Relaxed structures: amorphous Hf74Ta14Si12 oxide

A learned potential made each cell by melting and quenching, and DFT then relaxed it at 0 K.

A cell of the glass, with its volume free (Hf24O66Si4Ta4), relaxed in r2SCAN+rVV10:
98
Lattice="10.7693 0 0 0 10.7693 0 0 0 10.7693" pbc="T T T"
Ta 8.887 4.769 0.202
O 10.766 3.843 0.253
O 6.936 8.085 0.294
O 9.395 1.365 0.381
Si 0.047 2.22 0.542
O 6.045 2.874 0.473
O 9.774 6.453 0.528
O 2.459 9.512 0.633
O 3.857 1.497 1
Si 4.028 9.391 0.962
O 10.35 9.448 1.026
Hf 5.788 6.534 1.208
Hf 1.221 5.47 1.338
Hf 8.737 8.024 1.441
O 4.408 7.956 1.653
O 8.464 4.115 1.834
O 3.086 5.322 1.833
O 1.156 7.399 1.838
Ta 9.549 0.164 2.021
O 8.046 9.87 2.054
O 0.161 1.901 2.161
Hf 6.747 3.107 2.291
O 4.38 10.229 2.326
O 5.807 4.916 2.426
O 7.314 7.075 2.576
O 8.184 1.603 2.894
O 0.282 4.739 2.926
Hf 3.628 1.368 2.969
O 2.639 3.207 3.216
O 5.078 2.667 3.348
O 9.583 7.784 3.322
Hf 4.056 4.65 3.427
O 10.425 10.483 3.684
Hf 0.741 3.073 3.812
Hf 0.785 7.698 3.811
Hf 4.315 8.797 3.881
O 4.332 6.732 3.951
O 2.23 9.146 3.991
O 1.856 1.112 4.203
Si 8.275 1.915 4.525
Hf 7.981 7.327 4.55
O 4.349 0.103 4.58
O 7.491 3.343 4.618
O 6.276 8.658 4.739
O 9.856 2.222 4.888
O 1.395 6.298 4.937
Ta 1.006 10.426 5.119
O 7.63 0.619 5.202
O 6.712 5.936 5.325
O 9.219 5.941 5.442
O 3.973 4.758 5.537
O 1.073 3.688 5.733
O 0.285 8.695 5.653
Hf 4.9 6.477 5.929
O 4.016 8.384 5.937
Si 3.96 0.583 6.085
O 3.881 2.152 6.14
O 8.425 8.565 6.181
Hf 7.958 4.491 6.334
Hf 6.933 9.943 6.266
Hf 0.27 5.885 6.567
O 2.605 10.514 6.59
O 0.023 0.276 6.656
Hf 10.43 2.505 6.941
Hf 2.899 3.67 6.962
O 5.139 10.7 7.003
O 8.306 2.491 7.053
O 9.844 4.414 7.33
O 1.961 5.414 7.627
Hf 9.914 9.115 7.589
O 6.668 4.951 7.741
O 1.586 2.387 7.792
O 4.45 6.923 7.838
O 10.553 7.291 7.85
Hf 4.025 9.02 7.863
O 8.088 10.496 7.937
O 6.119 8.761 8.092
O 3.995 4.135 8.623
O 10.145 1.608 8.734
O 6.026 2.253 8.798
Hf 1.483 0.719 8.868
Hf 8.13 1.654 8.934
O 3.463 0.446 9.009
Hf 3.176 6.073 9.125
O 2.722 8.18 9.142
O 0.547 9.688 9.051
Hf 5.974 4.225 9.445
O 8.869 8.663 9.474
O 8.243 3.571 9.638
Ta 7.126 9.3 9.593
O 7.018 0.343 10.211
Hf 4.993 1.142 10.197
O 1.527 6.33 10.285
O 4.739 5.762 10.405
O 4.966 9.742 10.441
O 1.316 1.544 10.625
Hf 1.125 8.365 10.563
O 7.167 5.559 10.711

A cell of the glass, with its volume free (Hf24O66Si4Ta4), relaxed in r2SCAN+rVV10:
98
Lattice="10.6598 0 0 0 10.6598 0 0 0 10.6598" pbc="T T T"
Hf 5.526 3.968 0.013
O 8.325 0.93 0.09
O 5.158 1.621 0.173
Hf 2.143 9.711 0.163
O 7.336 3.342 0.355
O 0.423 0.316 0.537
O 9.256 6.252 0.534
O 6.743 8.022 0.467
O 4.394 9.373 0.813
O 9.902 2.978 0.862
Si 8.413 2.304 0.951
O 2.802 0.845 1.106
O 1.975 3.157 1.07
O 9.055 9.102 1.09
O 0.813 5.453 1.3
O 4.1 6.662 1.319
Hf 2.822 5.049 1.636
Ta 4.577 0.468 1.749
Hf 0.78 1.851 1.846
O 4.885 4.155 1.834
O 2.004 8.796 1.834
Ta 7.49 8.783 2.063
O 6.499 10.46 2.083
Hf 9.947 6.132 2.542
O 8.227 1.981 2.554
O 8.585 4.752 2.803
Hf 3.613 8.059 2.781
O 8.19 7.217 2.964
O 5.138 1.668 3.098
O 2.402 6.442 3.149
O 5.846 8.037 3.226
O 2.932 3.929 3.3
O 4.06 10.043 3.404
O 1.942 1.453 3.529
O 10.569 2.851 3.467
O 8.447 9.81 3.677
Hf 7.001 0.892 3.854
Hf 4.95 3.632 3.852
O 10.596 7.737 3.858
Hf 8.74 3.473 4.243
O 0.214 5.236 4.238
O 5.356 5.484 4.332
O 6.762 2.917 4.474
Hf 1.493 3.668 4.548
Hf 6.839 6.713 4.463
O 3.19 8.063 4.834
O 0.324 10.377 4.759
Si 1.489 0.793 4.913
Ta 9.644 9.038 4.926
Hf 1.516 6.817 4.973
O 8.544 1.4 5.197
O 6.239 10.361 5.289
O 8.027 5.079 5.45
Hf 4.368 9.638 5.451
O 3.93 3.237 5.561
O 8.229 7.839 5.567
O 2.745 0.222 5.72
O 0.984 2.111 5.771
O 2.059 5.085 5.966
O 5.66 7.753 6.091
O 0.619 7.871 6.457
O 8.942 9.925 6.604
O 9.31 3.098 6.884
Ta 8.263 1.178 7.064
Hf 3.663 4.322 7.129
O 4.519 0.511 7.151
O 5.647 5.256 7.245
Hf 7.48 8.633 7.323
Hf 7.751 4.554 7.352
Si 5.104 6.833 7.363
O 3.088 9.124 7.408
Si 2.927 0.082 7.602
O 3.528 6.476 7.572
Hf 0.429 2.27 7.743
O 6.932 2.495 7.693
O 1.375 0.54 7.821
O 7.751 6.604 7.753
O 2.398 3.02 7.888
O 6.984 10.63 8.064
Hf 1.617 7.708 8.28
O 9.585 1.008 8.423
O 5.652 7.891 8.515
Hf 5.488 1.234 8.738
O 4.703 3.108 8.803
O 0.831 6.024 9.009
O 8.778 4.825 9.106
O 8.484 8.601 9.107
O 3.372 0.565 9.234
O 0.742 3.085 9.531
O 0.64 9.056 9.469
Hf 7.91 6.715 9.819
O 2.966 8.053 9.819
Hf 2.769 2.636 9.898
O 6.064 5.812 10.089
Hf 9.553 10.136 10.091
Hf 10.511 4.814 10.242
O 3.438 4.517 10.316
Hf 4.827 7.617 10.433

A cell of the glass, with its volume free (Hf24O69Si3Ta6), relaxed in r2SCAN+rVV10:
102
Lattice="10.8296 0 0 0 10.8296 0 0 0 10.8296" pbc="T T T"
O 5.046 0.758 0.065
O 4.47 3.433 0.162
O 10.58 2.749 0.277
O 9.812 8.059 0.287
Hf 1.549 4.036 0.365
Hf 9.766 6 0.382
O 3.555 9.324 0.434
O 10.382 10.817 0.461
O 8.596 4.402 0.771
Hf 5.565 9.657 0.814
Hf 4.431 5.415 0.932
O 7.131 8.069 1
Hf 8.4 0.168 1.165
O 2.129 2.2 1.412
Hf 4.152 1.89 1.506
O 0.479 5.379 1.558
O 3.486 7.017 1.614
Hf 0.471 1.19 1.828
O 1.311 8.037 1.782
O 2.866 4.546 1.889
O 6.65 0.031 2.061
O 1.587 10.442 2.191
O 5.842 5.796 2.306
Ta 2.946 9.085 2.258
O 9.169 1.639 2.356
O 8.889 6.685 2.459
Hf 10.319 8.286 2.524
O 9.07 9.724 2.521
O 4.167 10.81 2.518
O 5.221 8.631 2.596
Ta 6.876 7.237 2.749
Hf 2.021 6.157 2.832
O 5.183 2.774 2.928
O 0.164 6.633 3.843
O 0.241 1.23 3.869
O 2.84 7.923 3.855
O 9.513 3.735 3.977
Hf 5.925 10.347 3.953
Ta 8.882 1.81 4.267
Ta 9.336 5.551 4.311
O 6.929 8.458 4.262
O 0.277 9.067 4.279
O 7.68 0.386 4.362
O 7.41 5.952 4.356
Si 5.659 2.775 4.492
O 2.633 5.265 4.476
O 7.279 2.848 4.631
O 2.634 10.295 4.828
O 5.12 1.293 5.017
Ta 0.782 10.719 5.161
O 4.991 3.882 5.439
O 9.104 7.304 5.464
Hf 3.54 8.452 5.666
O 5.071 9.739 5.69
O 9.74 0.867 5.838
O 10.466 5.294 5.85
O 4.993 6.978 5.777
Hf 0.225 7.509 5.886
Hf 3.787 5.316 6.009
Hf 7.166 7.36 6.026
Hf 3.852 0.559 6.527
O 1.717 1.007 6.459
O 2.194 7.126 6.485
O 7.855 9.2 6.621
O 0.028 9.495 6.633
O 8.021 5.273 7.086
O 2.977 9.635 7.235
Ta 9.032 10.486 7.271
O 3.495 2.226 7.645
O 0.129 3.221 7.636
O 2.653 4.846 7.627
Hf 9.996 4.886 7.814
O 0.013 6.79 7.816
O 7.72 0.823 7.883
O 5.1 5.378 8.031
O 6.678 7.285 8.127
O 4.886 0.105 8.327
Hf 1.255 1.761 8.266
O 10.452 0.491 8.521
O 3.755 7.482 8.548
Hf 1.866 6.484 8.656
Hf 7.051 4.892 8.755
O 9.219 9.173 8.826
O 5.997 3.075 8.868
Hf 3.915 3.719 8.915
Si 5.237 6.979 8.939
O 8.763 3.701 9.149
Hf 3.433 9.54 9.186
Hf 6.383 1.141 9.312
O 1.931 0.067 9.488
O 1.619 8.344 9.476
O 2.147 2.928 9.639
O 8.443 6.269 9.644
Hf 0.175 9.729 9.736
O 0.294 5.27 9.777
Hf 7.762 8.197 9.822
O 5.529 8.522 9.801
O 2.923 5.371 10.166
O 5.751 6.023 10.222
O 7.295 10.232 10.393
O 7.979 1.861 10.743
Si 9.008 3.125 10.692

A cell of the glass, with its volume free (Hf24O66Si4Ta4), relaxed in r2SCAN+rVV10:
98
Lattice="10.6306 0 0 0 10.6306 0 0 0 10.6306" pbc="T T T"
Hf 10.121 1.794 0.213
Hf 2.629 10.292 0.216
O 0.585 0.007 0.333
Hf 4.927 5.52 0.324
O 9.161 5.821 0.329
O 6.835 4.788 0.554
O 6.789 7.766 0.577
O 2.838 1.629 0.709
O 4.026 3.856 0.842
O 6.324 2.007 0.935
O 8.734 0.626 1.358
O 1.702 4.807 1.429
O 0.91 7.99 1.363
O 3.454 9.18 1.605
Hf 0.231 6.088 1.655
Hf 9.977 9.393 1.716
O 6.31 10.236 1.716
Si 7.155 0.959 1.823
O 0.507 2.323 1.924
Hf 5.404 8.492 1.937
Ta 2.412 3.121 1.952
Hf 7.797 5.788 2.031
O 5.538 6.366 2.122
O 9.119 7.56 2.392
O 9.47 4.687 2.56
O 0.861 9.935 2.967
O 3.775 2.376 3.088
Hf 2.109 8.261 3.141
O 6.496 4.303 3.233
O 7.379 1.697 3.299
O 1.245 6.468 3.454
Hf 10.232 3.155 3.644
O 4.044 7.809 3.645
O 6.468 8.499 3.613
O 1.617 3.444 3.734
O 9.018 9.744 3.713
Si 6.907 3.052 4.138
O 3.72 5.226 4.118
O 7.622 6.292 4.053
Hf 5.476 6.028 4.282
O 3.051 10.284 4.344
Ta 8.276 8.082 4.408
O 10.164 1.31 4.482
O 5.552 0.259 4.639
Hf 4.056 1.526 4.85
O 8.347 3.336 4.875
Hf 1.046 10.606 4.942
Hf 4.762 9.174 5.045
Hf 2.131 4.846 5.148
O 0.012 4.333 5.238
O 1.391 8.555 5.185
O 5.778 2.747 5.265
O 9.73 7.295 5.479
Hf 8.634 0.337 5.584
O 5.711 7.494 5.735
O 2.056 1.499 5.796
O 7.841 9.144 5.91
O 5.842 5.131 6.216
Si 0.539 7.535 6.167
O 3.378 3.666 6.275
O 1.469 6.245 6.426
O 10.336 10.245 6.528
Hf 9.342 3.819 6.628
O 7.085 0.776 6.924
O 4.187 9.574 6.868
O 4.326 1.515 7.018
O 9.277 1.92 6.994
Hf 5.31 3.497 7.286
Ta 2.476 2.204 7.588
O 1.053 3.589 7.569
O 3.797 6.629 7.578
Hf 5.736 6.73 7.571
O 7.524 3.637 7.697
O 0.538 8.066 7.723
Hf 5.416 10.558 8.065
O 9.73 4.822 8.398
O 1.676 0.802 8.523
Ta 7.96 1.616 8.521
O 5.924 8.593 8.466
O 7.671 6.721 8.572
Hf 0.252 9.846 8.717
O 5.985 2.086 8.846
O 3.64 3.094 8.845
Hf 2.413 7.155 8.774
Si 0.581 4.373 8.947
O 5.661 5.026 8.969
O 9.63 0.784 9.118
O 7.261 10.548 9.301
O 2.051 9.044 9.417
Hf 7.918 4.895 9.503
O 1.329 5.675 9.463
Hf 7.624 8.49 9.608
O 4.322 0.21 9.807
O 8.5 2.846 10.006
O 0.59 3.233 10.059
O 9.546 8.91 10.091
O 3.753 6.948 10.315
Hf 4.704 2.159 10.458

A cell of the glass, with its volume free (Hf24O68Si5Ta4), relaxed in r2SCAN+rVV10:
101
Lattice="10.7486 0 0 0 10.7486 0 0 0 10.7486" pbc="T T T"
O 9.302 3.498 0.055
Hf 8.428 1.636 0.336
O 9.355 10.505 0.292
Hf 4.988 1.722 0.422
Si 3.914 6.707 0.361
O 6.592 9.388 0.43
O 5.442 6.17 0.578
Ta 8.42 8.673 0.598
O 7.928 6.842 0.689
O 3.545 8.222 0.658
O 0.828 1.521 0.822
O 0.908 4.357 0.936
Si 1.327 5.924 1.242
O 2.955 5.84 1.386
O 10.102 8.526 1.503
O 6.866 1.112 1.607
O 4.412 3.085 1.687
O 1.628 9.797 1.655
O 4.507 0.066 1.8
O 7.362 4.634 1.962
Hf 10.686 10.585 1.959
O 9.383 1.813 2.114
Hf 6.507 6.699 2.341
Hf 0.518 2.926 2.405
Hf 3.336 9.235 2.398
O 0.533 6.512 2.488
O 7.842 8.826 2.46
Hf 6.291 10.161 2.517
O 5.306 8.34 2.641
Hf 8.157 3.252 3.229
O 9.958 4.065 3.199
Hf 9.884 7.67 3.393
O 0.542 1.108 3.539
O 2.228 2.952 3.477
Hf 4.253 3.623 3.538
O 5.313 5.666 3.642
O 8.133 6.672 3.684
O 9.827 9.809 3.711
O 6.195 3.091 4.011
O 2.986 7.823 3.96
O 2.794 10.301 4.171
O 8.083 1.279 4.425
O 5.923 10.448 4.622
O 4.194 1.93 4.732
Hf 2.202 1.372 4.886
O 8.165 4.348 4.948
O 3.162 4.928 4.857
O 0.289 7.841 4.956
Ta 9.796 0.459 5.113
Hf 4.185 6.682 5.066
O 5.98 7.864 5.197
Hf 6.205 1.706 5.409
Hf 1.857 8.857 5.412
O 10.258 2.235 5.613
Hf 7.402 6.196 5.552
O 0.882 10.663 5.744
O 0.195 4.744 5.82
Si 5.714 9.331 5.816
O 8.355 7.745 6.341
O 4.101 9.131 6.253
O 2.127 2.858 6.44
Ta 1.968 4.788 6.403
Ta 9.339 3.722 6.464
O 5.546 5.742 6.474
O 2.608 6.793 6.528
O 7.681 2.54 6.767
O 9.23 10.512 6.751
O 8.482 5.416 7.114
O 6.383 9.941 7.141
O 5.246 2.179 7.159
O 3.154 0.611 7.255
O 1.993 9.014 7.567
Si 3.393 9.835 7.638
O 3.511 4.492 7.713
O 1.06 5.469 8.134
Hf 3.407 2.465 8.17
O 9.951 3.444 8.19
Hf 8.643 7.175 8.193
Hf 5.167 5.59 8.422
O 10.483 8.154 8.5
Hf 6.685 2.404 8.573
Hf 1.607 7.275 8.675
O 6.448 7.297 8.654
Hf 9.744 10.375 8.66
O 6.78 4.538 8.886
O 4.176 9.322 8.917
O 8.511 1.204 9.066
Hf 6.127 9.423 9.146
O 0.735 0.334 9.245
O 8.268 8.99 9.305
O 1.561 2.872 9.357
O 5.976 0.675 9.533
O 4.761 3.073 9.511
O 3.581 6.51 9.485
O 9.251 5.751 9.6
Hf 0.088 4.434 9.688
O 3.176 1.145 10.124
Si 1.571 1.408 10.133
O 1.009 6.545 10.499
O 6.873 2.859 10.674
Hf 7.744 4.816 10.704

A cell of the glass, with its volume free (Hf24O69Si3Ta6), relaxed in r2SCAN+rVV10:
102
Lattice="10.9751 0 0 0 10.9751 0 0 0 10.9751" pbc="T T T"
Hf 8.365 1.674 0.036
O 6.368 1.505 0.152
O 10.515 1.426 0.323
Si 5.252 0.501 0.624
O 0.098 4.349 0.648
O 6.509 7.311 0.571
Ta 7.48 8.974 0.723
O 1.443 10.371 0.668
Hf 10.3 6.239 0.915
O 3.278 8.219 0.853
O 5.822 9.985 0.883
O 8.497 10.703 0.858
O 9.343 8.16 1.124
O 1.257 6.88 1.317
Hf 10.454 10.34 1.336
O 1.997 2.862 1.43
O 8.796 2.815 1.6
O 3.823 5.176 1.725
Hf 5.959 5.707 1.743
Hf 3.157 10.059 1.673
Hf 10.929 2.827 2.043
Hf 3.991 3.175 1.951
O 4.454 0.89 2.07
O 5.948 3.705 2.089
Hf 2.925 6.771 2.643
O 10.654 0.855 2.709
O 7.678 5.488 2.728
O 7.291 8.673 2.677
O 10.332 6.35 3.029
O 10.258 9.481 3.062
Hf 7.741 3.481 3.168
O 5.02 6.785 3.224
O 3.92 8.969 3.25
O 1.881 10.492 3.308
Hf 9.117 7.933 3.404
O 6.725 1.738 3.451
O 1.954 5.195 3.65
Si 0.863 0.701 3.821
O 1.297 2.268 3.767
O 9.842 3.458 3.765
O 4.011 2.782 3.961
Hf 5.892 8.414 4.171
O 1.95 7.656 4.263
Ta 5.253 1.116 4.394
O 6.011 10.362 4.469
Hf 0.465 6.261 4.805
O 7.569 7.545 4.852
Hf 2.464 3.612 5.034
Ta 2.909 9.392 4.964
O 3.561 0.151 5.058
O 7.827 3.271 5.243
O 10.164 7.917 5.177
O 0.397 0.334 5.312
O 0.581 4.309 5.646
O 9.368 5.603 5.591
Ta 9.691 3.779 5.759
O 4.475 8.614 5.892
O 5.558 1.875 6.047
O 3.009 5.106 6.233
O 1.661 9.271 6.327
O 2.131 2.131 6.379
Hf 8.663 7.405 6.523
Si 0.845 1.21 6.598
O 8.078 0.66 6.865
O 10.542 2.201 6.939
Hf 7.219 2.367 7.004
O 0.394 6.472 7.024
O 7.018 8.62 7.134
O 8.766 3.84 7.479
O 9.647 8.877 7.626
Hf 0.659 8.369 7.706
Ta 5.127 9.183 7.825
Hf 2.049 5.361 7.903
O 0.795 0.311 7.979
O 8.36 6.33 8.213
Hf 8.109 10.157 8.189
O 5.708 5.416 8.254
O 2.368 7.299 8.346
O 3.5 10.086 8.25
O 6.136 10.571 8.544
O 3.287 3.769 8.562
O 6.231 2.692 8.719
O 0.541 4.023 8.874
Hf 10.668 1.937 9.099
Hf 9.636 5.023 9.141
O 5.185 7.895 9.116
O 9.119 0.558 9.343
Ta 5.043 3.993 9.291
Hf 6.78 6.638 9.554
O 1.117 9.118 9.552
Hf 2.217 10.836 9.563
O 1.627 1.792 9.775
O 9.149 3.129 9.812
O 7.773 8.72 9.829
O 0.034 6.595 9.937
O 2.605 5.534 10.091
Hf 1.986 7.386 10.434
Hf 2.042 3.64 10.519
O 5.916 5.078 10.687
O 8.637 5.72 10.709
O 3.845 0.107 10.824
O 4.053 3.119 10.876
